Relaxed structures: Fm-3m Pt(111) on C2/m Sc2Si2O7(110)

11 cells of Pt(111) on 3 of Sc2Si2O7(110), with [1-21] along [001]; the film is strained by +4.0% and −2.9% in the plane and −0.6% along its normal. The learned potential PET-MAD placed the film on the substrate, for up to three pairs of terminations. DFT then relaxed up to 6 Å on each side of the interface, with the rest of the substrate held and the rest of the film rigid, and the same atoms of each slab alone.

The interface (O84Pt66Sc24Si24), relaxed in r2SCAN+rVV10:
198
Lattice="4.681 0 0 -2.1496 15.9135 0 0 0 46.08" pbc="T T F"
O 4.284 2.594 6.704
O 3.568 7.899 6.704
O 2.851 13.203 6.704
O 2.627 0.288 6.939
O 1.91 5.593 6.939
O 1.194 10.897 6.939
Sc 1.027 3.838 7.375
Sc 0.31 9.142 7.375
Sc -0.406 14.447 7.375
Si 3.384 1.568 7.585
Si 2.668 6.873 7.585
Si 1.951 12.177 7.585
O 2.278 2.558 8.352
O 1.561 7.863 8.352
O 0.845 13.167 8.352
O 4.35 1.012 8.786
O 3.634 6.317 8.786
O 2.917 11.621 8.786
O 0.387 4.141 9.239
O -0.33 9.445 9.239
O -1.046 14.75 9.239
Si 0.214 0.021 9.931
Si -0.503 5.325 9.931
Si -1.219 10.63 9.931
Sc 1.796 2.886 10.37
Sc 1.079 8.191 10.37
Sc 0.363 13.495 10.37
O 2.916 4.656 10.712
O 2.199 9.961 10.712
O 1.483 15.265 10.712
O 1.131 0.978 10.881
O 0.415 6.282 10.881
O -0.302 11.587 10.881
O 3.193 2.13 11.862
O 0.66 3.803 11.863
O 2.477 7.435 11.862
O -0.057 9.108 11.863
O 1.76 12.739 11.862
O -0.773 14.412 11.863
Sc 2.531 0.199 12.293
Sc 1.815 5.504 12.293
Sc 1.098 10.808 12.293
Si 4.122 3.158 12.727
Si 3.406 8.462 12.727
Si 2.689 13.767 12.727
O 3.193 4.277 13.467
O 2.477 9.582 13.467
O 1.76 14.886 13.467
O 0.191 2.305 13.867
O -0.526 7.609 13.867
O -1.242 12.914 13.867
O 1.869 0.332 14.267
O 1.153 5.636 14.267
O 0.436 10.941 14.267
Si 0.941 1.451 15.008
Si 0.224 6.756 15.008
Si -0.492 12.061 15.008
Sc 2.531 4.41 15.441
Sc 1.815 9.714 15.441
Sc 1.098 15.019 15.441
O 4.403 0.806 15.872
O 1.869 2.479 15.873
O 3.687 6.11 15.872
O 1.153 7.783 15.873
O 2.97 11.415 15.872
O 0.436 13.088 15.873
O 2.093 -0.001 16.951
O 3.91 3.63 16.95
O 1.376 5.303 16.951
O 3.193 8.935 16.95
O 0.66 10.608 16.951
O 2.477 14.239 16.95
Sc 3.248 1.7 17.381
Sc 2.531 7.004 17.381
Sc 1.815 12.308 17.381
Si 0.158 4.657 17.815
Si -0.559 9.962 17.815
Si -1.275 15.267 17.815
O -0.055 0.473 18.555
O -0.771 5.777 18.555
O -1.488 11.082 18.555
O 0.907 3.804 18.955
O 0.191 9.109 18.955
O -0.526 14.414 18.955
O 2.586 1.832 19.355
O 1.869 7.136 19.355
O 1.153 12.441 19.355
Si 1.657 2.951 20.096
Si 0.941 8.256 20.096
Si 0.224 13.56 20.096
Sc 3.965 0.605 20.529
Sc 3.248 5.91 20.529
Sc 2.531 11.214 20.529
O 0.451 2.299 20.963
O 2.599 3.969 20.964
O -0.277 7.601 20.953
O 1.864 9.278 20.966
O -0.987 12.925 20.979
O 1.163 14.57 20.97
O -0.782 10.457 21.879
O -0.032 5.125 22.03
O -1.502 15.753 21.983
O 2.85 1.484 22.06
O 2.11 6.811 22.053
O 1.416 12.061 22.127
Sc 3.291 8.522 22.436
Sc 4.015 3.188 22.459
Sc 2.554 13.811 22.489
Si 1.61 0.813 22.875
Si 0.893 6.145 22.913
Si 0.113 11.415 22.855
O -0.051 7.26 23.639
O -0.754 12.54 23.649
O 0.764 1.962 23.657
O 0.584 10.279 23.908
O 0.139 15.695 23.907
O 1.666 5.251 24.022
O 2.597 8.693 24.412
O 3.514 3.383 24.463
O 1.995 13.994 24.51
Si 2.553 4.511 25.145
Si 1.525 9.728 25.087
Si 0.973 15.099 25.147
Sc 0.133 2.236 25.638
Sc -0.854 7.521 25.554
Sc -1.436 12.754 25.63
O 2.286 10.943 25.797
O 3.95 0.38 25.865
O 3.528 5.582 25.868
O 0.547 8.835 26.025
O -0.152 14.338 26.031
O 1.5 3.736 26.085
Pt -0.446 5.819 28.021
Pt 4.208 0.127 28.107
Pt 2.063 7.462 28.124
Pt -0.236 9.063 28.077
Pt 2.103 10.507 28.116
Pt -0.258 11.856 28.118
Pt 2.082 13.224 28.134
Pt -0.249 14.615 28.138
Pt 1.83 1.506 28.2
Pt 4.151 2.888 28.224
Pt 1.812 4.287 28.165
Pt 1.095 5.841 30.249
Pt 3.515 7.294 30.345
Pt 3.415 4.404 30.408
Pt 1.225 8.724 30.403
Pt -1.098 10.13 30.368
Pt 1.202 14.49 30.439
Pt -1.137 15.905 30.388
Pt 3.398 1.457 30.491
Pt 1.081 2.924 30.509
Pt 1.242 11.591 30.456
Pt -1.119 13.036 30.47
Pt 0.344 4.4 32.632
Pt 2.672 5.818 32.602
Pt 0.376 7.22 32.594
Pt 0.439 10.086 32.646
Pt 0.332 1.444 32.669
Pt 2.706 2.929 32.682
Pt 2.759 8.658 32.655
Pt 2.82 11.52 32.659
Pt 0.481 12.99 32.662
Pt -1.887 14.461 32.654
Pt 0.455 15.906 32.654
Pt 1.923 1.444 34.867
Pt 4.281 2.891 34.867
Pt 1.957 4.338 34.867
Pt -0.366 5.785 34.867
Pt 1.992 7.231 34.867
Pt -0.331 8.678 34.867
Pt 2.027 10.124 34.867
Pt -0.296 11.571 34.867
Pt 2.062 13.018 34.867
Pt -0.261 14.465 34.867
Pt 2.096 15.911 34.867
Pt 1.182 0.004 37.096
Pt 3.54 1.451 37.096
Pt 1.217 2.898 37.096
Pt 3.574 4.344 37.096
Pt 1.251 5.791 37.096
Pt 3.609 7.238 37.096
Pt 1.286 8.684 37.096
Pt -1.037 10.131 37.096
Pt 1.321 11.578 37.096
Pt -1.002 13.024 37.096
Pt 1.355 14.471 37.096
Pt 2.806 0.012 39.359
Pt 0.483 1.458 39.359
Pt 2.841 2.905 39.359
Pt 0.517 4.352 39.359
Pt 2.875 5.798 39.359
Pt 0.552 7.245 39.359
Pt 2.91 8.692 39.359
Pt 0.587 10.138 39.359
Pt 2.945 11.585 39.359
Pt 0.622 13.032 39.359
Pt -1.702 14.478 39.359

The strained slab of Fm-3m Pt(111) alone (Pt66), relaxed in r2SCAN+rVV10:
66
Lattice="4.681 0 0 -2.1496 15.9135 0 0 0 25.6" pbc="T T F"
Pt 1.741 1.432 7.227
Pt 4.099 2.878 7.227
Pt 1.775 4.325 7.228
Pt -0.548 5.774 7.228
Pt 1.81 7.221 7.228
Pt -0.513 8.666 7.227
Pt 1.845 10.114 7.227
Pt -0.478 11.561 7.227
Pt 1.88 13.007 7.226
Pt -0.443 14.453 7.226
Pt 1.914 15.898 7.226
Pt 3.375 1.435 9.484
Pt 1.052 2.882 9.484
Pt 3.41 4.329 9.484
Pt 1.087 5.776 9.485
Pt 3.445 7.223 9.486
Pt 1.121 8.67 9.485
Pt -1.202 10.117 9.484
Pt 1.156 11.564 9.484
Pt -1.167 13.01 9.484
Pt 1.19 14.456 9.484
Pt -1.133 15.902 9.484
Pt 0.319 1.443 11.704
Pt 2.677 2.889 11.704
Pt 0.354 4.336 11.704
Pt 2.712 5.783 11.705
Pt 0.39 7.23 11.705
Pt 2.747 8.677 11.704
Pt 0.423 10.123 11.704
Pt 2.781 11.57 11.705
Pt 0.458 13.017 11.705
Pt -1.865 14.463 11.704
Pt 0.493 15.91 11.704
Pt 4.259 -0.001 13.919
Pt 1.936 1.445 13.919
Pt -0.387 2.892 13.919
Pt 1.97 4.339 13.919
Pt -0.353 5.785 13.919
Pt 2.005 7.232 13.919
Pt -0.318 8.679 13.919
Pt 2.04 10.125 13.919
Pt -0.283 11.572 13.919
Pt 2.075 13.019 13.919
Pt -0.249 14.466 13.919
Pt 1.195 0.005 16.147
Pt 3.553 1.452 16.147
Pt 1.229 2.898 16.147
Pt 3.587 4.345 16.147
Pt 1.264 5.792 16.147
Pt 3.622 7.239 16.147
Pt 1.299 8.685 16.147
Pt -1.024 10.132 16.147
Pt 1.334 11.579 16.147
Pt -0.99 13.025 16.147
Pt 1.368 14.472 16.147
Pt 2.819 0.012 18.41
Pt 0.496 1.459 18.41
Pt 2.854 2.906 18.41
Pt 0.53 4.353 18.41
Pt 2.888 5.799 18.41
Pt 0.565 7.246 18.41
Pt 2.923 8.693 18.41
Pt 0.6 10.139 18.41
Pt 2.958 11.586 18.41
Pt 0.635 13.033 18.41
Pt -1.689 14.479 18.41
